Relaxed structures: CuMnGaS3

One point defect at a time was put into CuMnGaS3: Cu-on-S antisite (next to 2 Cu, 1 Ga and 1 Mn); S vacancy (next to 1 Cu, 1 Ga and 2 Mn); Cu-on-Ga antisite. The perfect cell has 36 atoms. Its lattice was held, and the atoms relaxed.

CuMnGaS3 (P1), spin-polarized, relaxed in PBEsol:
36
Lattice="-6.2492 -5.5673 0.0077 3.955 -5.5683 4.8395 -4.595 0.0054 9.7038" pbc="T T T"
Ga -2.858 -5.567 1.742
Ga -2.859 -1.854 1.743
S -5.131 -5.57 1.993
Mn 0.521 -5.57 3.245
Mn 0.52 -1.857 3.246
S -1.764 -5.565 3.707
S -1.765 -1.853 3.708
Cu -2.314 -7.422 4.864
Cu 3.937 -5.567 4.855
Cu -2.315 -3.709 4.866
S -4.546 -7.42 5.323
S 1.704 -5.566 5.314
S -4.547 -3.707 5.325
Ga -5.154 -9.277 6.592
Ga -5.155 -5.564 6.594
Ga -5.156 -1.852 6.595
S -1.177 -7.425 6.834
S -7.429 -5.567 6.844
S -1.178 -3.713 6.835
Mn -1.775 -9.28 8.095
Mn -1.776 -5.567 8.097
Mn -1.777 -1.854 8.098
S -4.061 -9.275 8.557
S -4.062 -5.563 8.558
S -4.063 -1.85 8.56
Cu -4.611 -7.419 9.716
Cu 1.639 -5.565 9.707
Cu -4.612 -3.707 9.718
S -6.844 -7.418 10.175
S -0.593 -5.563 10.166
S -6.845 -3.705 10.177
Ga -7.452 -9.274 11.444
S -3.475 -7.423 11.686
S -3.476 -3.71 11.687
Mn -4.073 -9.277 12.947
S -6.358 -9.273 13.409

CuMnGaS3 (P1), spin-polarized, relaxed in r2SCAN:
36
Lattice="-6.3243 -5.6566 0.0099 4.0006 -5.6573 4.9005 -4.6498 0.0013 9.8228" pbc="T T T"
Ga -2.889 -5.657 1.767
Ga -2.889 -1.885 1.767
S -5.158 -5.657 1.996
Mn 0.52 -5.657 3.294
Mn 0.52 -1.886 3.294
S -1.819 -5.657 3.738
S -1.819 -1.885 3.738
Cu -2.342 -7.542 4.915
Cu 3.982 -5.657 4.905
Cu -2.343 -3.771 4.916
S -4.602 -7.542 5.432
S 1.723 -5.657 5.422
S -4.603 -3.77 5.432
Ga -5.213 -9.428 6.678
Ga -5.214 -5.656 6.678
Ga -5.214 -1.885 6.679
S -1.158 -7.543 6.896
S -7.483 -5.657 6.907
S -1.158 -3.772 6.897
Mn -1.804 -9.428 8.205
Mn -1.805 -5.656 8.206
Mn -1.805 -1.885 8.206
S -4.143 -9.427 8.649
S -4.144 -5.656 8.65
S -4.144 -1.884 8.65
Cu -4.667 -7.542 9.827
Cu 1.658 -5.657 9.817
Cu -4.668 -3.77 9.827
S -6.927 -7.541 10.343
S -0.602 -5.656 10.333
S -6.928 -3.77 10.344
Ga -7.538 -9.427 11.589
S -3.483 -7.542 11.808
S -3.483 -3.771 11.808
Mn -4.129 -9.427 13.117
S -6.468 -9.427 13.561

A neutral Cu-on-S antisite (next to 2 Cu, 1 Ga and 1 Mn) in CuMnGaS3 (P1), 36-atom cell, spin-polarized, relaxed in PBEsol:
36
Lattice="-6.2492 -5.5673 0.0077 3.955 -5.5683 4.8395 -4.595 0.0054 9.7038" pbc="T T T"
Ga -2.863 -5.605 1.67
Ga -2.873 -1.839 1.721
S -5.135 -5.548 1.998
Mn 0.482 -1.835 3.236
S -1.749 -5.607 3.621
S -1.793 -1.858 3.685
Cu -2.338 -7.437 4.821
Cu -2.34 -3.766 4.782
Cu -2.424 -10.759 5.035
S -4.566 -7.422 5.295
S 1.637 -5.541 5.267
S -4.555 -3.729 5.285
Ga -5.197 -5.549 6.532
Ga -5.218 -9.242 6.592
S -1.189 -7.417 6.793
S -7.472 -5.577 6.824
S -1.251 -3.695 6.787
Ga -4.621 -1.878 6.892
Mn -2.038 -1.854 7.987
Mn -1.788 -9.251 8.098
Mn -1.747 -5.559 8.094
S -4.077 -9.228 8.534
S -4.052 -5.589 8.49
Cu -4.109 -1.884 9.285
Cu -4.61 -11.1 9.664
Cu -4.562 -7.386 9.802
S -6.912 -7.409 10.021
Cu -4.705 -4.13 9.992
S -0.58 -5.579 10.144
S -6.886 -3.695 10.129
Ga -7.421 -9.275 11.319
S -3.174 -7.426 11.651
S -3.433 -3.706 11.744
Mn -4.029 -9.191 12.83
Mn -4.062 -5.675 12.824
S -6.325 -9.237 13.297

A neutral Cu-on-S antisite (next to 2 Cu, 1 Ga and 1 Mn) in CuMnGaS3 (P1), 36-atom cell, spin-polarized, relaxed in r2SCAN:
36
Lattice="-6.3243 -5.6566 0.0099 4.0006 -5.6573 4.9005 -4.6498 0.0013 9.8228" pbc="T T T"
Ga -2.878 -5.692 1.712
Ga -2.892 -1.877 1.764
S -5.142 -5.641 2.034
Mn 0.496 -1.878 3.304
S -1.781 -5.701 3.666
S -1.835 -1.895 3.732
Cu -2.348 -7.569 4.868
Cu -2.348 -3.834 4.852
Cu -2.41 -10.971 5.119
S -4.602 -7.549 5.418
S 1.693 -5.637 5.414
S -4.597 -3.832 5.368
Ga -5.251 -5.652 6.629
Ga -5.271 -9.388 6.689
Ga -4.806 -1.901 6.834
S -1.158 -7.537 6.854
S -7.52 -5.683 6.893
S -1.219 -3.742 6.863
Mn -2.108 -1.883 8.12
Mn -1.814 -9.394 8.207
Mn -1.793 -5.649 8.177
S -4.152 -9.387 8.631
S -4.141 -5.649 8.601
Cu -4.351 -1.887 9.17
Cu -4.657 -11.285 9.788
Cu -4.632 -7.508 9.876
Cu -4.722 -4.101 10.089
S -6.986 -7.529 10.213
S -0.587 -5.626 10.267
S -6.947 -3.759 10.31
Ga -7.507 -9.424 11.483
S -3.261 -7.548 11.765
S -3.438 -3.781 11.884
Mn -4.07 -9.371 13.017
Mn -4.084 -5.76 13.053
S -6.421 -9.42 13.467

A neutral S vacancy (next to 1 Cu, 1 Ga and 2 Mn) in CuMnGaS3 (P1), 36-atom cell, spin-polarized, relaxed in PBEsol:
35
Lattice="-6.2492 -5.5673 0.0077 3.955 -5.5683 4.8395 -4.595 0.0054 9.7038" pbc="T T T"
Ga -2.84 -5.557 1.637
Ga -2.847 -1.836 1.708
S -5.117 -5.6 1.928
Mn 0.539 -1.87 3.247
Mn -5.701 -3.775 3.285
S -1.699 -5.547 3.61
S -1.763 -1.846 3.696
Cu -2.269 -7.392 4.835
Cu -2.347 -3.72 4.852
Cu -2.344 -0.026 4.953
S 1.68 -5.547 5.24
S -4.524 -7.408 5.351
S -4.587 -3.723 5.401
Ga -5.138 -9.259 6.639
Ga -5.149 -5.581 6.691
S -1.171 -7.442 6.848
S -1.183 -3.685 6.835
S -7.443 -5.455 6.945
Mn -1.768 -5.552 8.115
Mn -1.89 -1.826 8.097
S -4.211 -1.861 8.435
S -4.045 -9.262 8.662
S -4.04 -5.646 8.699
Cu -4.586 -3.681 9.726
S -6.739 -7.435 10.146
S -6.878 -3.643 10.051
S -0.653 -5.645 10.213
Cu -4.225 -7.447 10.253
Ga -7.438 -9.29 11.405
Ga -1.764 -7.454 11.43
S -3.466 -3.796 11.732
Mn -4.016 -8.877 12.691
Mn -4.029 -5.882 12.742
S -6.252 -9.228 13.34
Cu -0.647 -5.551 14.465

A neutral S vacancy (next to 1 Cu, 1 Ga and 2 Mn) in CuMnGaS3 (P1), 36-atom cell, spin-polarized, relaxed in r2SCAN:
35
Lattice="-6.3243 -5.6566 0.0099 4.0006 -5.6573 4.9005 -4.6498 0.0013 9.8228" pbc="T T T"
Ga -2.888 -5.66 1.679
Ga -2.887 -1.875 1.738
S -5.159 -5.695 1.942
Mn -5.77 -3.829 3.327
Mn 0.533 -1.909 3.301
S -1.774 -5.642 3.657
S -1.821 -1.885 3.724
Cu -2.304 -7.525 4.886
Cu -2.371 -3.782 4.916
Cu -2.363 -0.022 4.969
S 1.691 -5.624 5.388
S -4.581 -7.543 5.459
S -4.633 -3.808 5.494
Ga -5.209 -9.395 6.747
Ga -5.196 -5.688 6.767
S -1.158 -7.558 6.905
S -1.169 -3.732 6.911
S -7.485 -5.601 6.973
Mn -1.791 -5.642 8.212
Mn -1.959 -1.856 8.215
S -4.346 -1.887 8.519
S -4.116 -9.402 8.754
S -4.114 -5.736 8.777
Cu -4.665 -3.747 9.798
S -6.971 -3.727 10.242
S -6.856 -7.546 10.308
Cu -4.075 -7.563 10.395
S -0.646 -5.708 10.353
Ga -7.516 -9.429 11.537
Ga -1.735 -7.569 11.521
S -3.471 -3.821 11.807
Mn -4.071 -9.151 12.88
Mn -4.09 -5.83 12.965
S -6.383 -9.394 13.493
Cu -0.672 -5.647 14.646

A neutral Cu-on-Ga antisite in CuMnGaS3 (P1), 36-atom cell, spin-polarized, relaxed in PBEsol:
36
Lattice="-6.2492 -5.5673 0.0077 3.955 -5.5683 4.8395 -4.595 0.0054 9.7038" pbc="T T T"
Ga -2.846 -5.558 1.722
Ga -2.871 -1.852 1.749
S -5.124 -5.549 2
Mn -5.701 -3.719 3.312
Mn 0.512 -1.852 3.253
S -1.741 -5.571 3.698
S -1.778 -1.841 3.72
Cu -2.301 -7.427 4.859
Cu -2.346 -3.731 4.856
S -4.541 -7.417 5.324
S 1.712 -5.574 5.302
S -4.559 -3.691 5.334
Ga -5.155 -9.267 6.583
Ga -5.162 -5.525 6.563
Cu -5.155 -1.87 6.57
S -1.189 -3.68 6.83
S -1.189 -7.421 6.855
S -7.445 -5.573 6.861
Mn -1.768 -5.539 8.144
Mn -1.839 -1.848 8.119
S -4.055 -1.866 8.516
S -4.041 -9.261 8.557
S -4.084 -5.559 8.555
Cu -4.625 -7.418 9.739
Cu 1.614 -5.536 9.716
Cu -4.556 -3.682 9.728
Cu -4.574 -0.048 9.702
S -6.871 -7.418 10.158
S -0.601 -5.582 10.179
S -6.83 -3.686 10.171
Ga -1.193 -3.767 11.401
S -3.449 -7.407 11.669
S -3.476 -3.735 11.732
Mn -4.072 -9.229 12.927
Mn -4.06 -5.647 12.931
S -6.372 -9.285 13.405
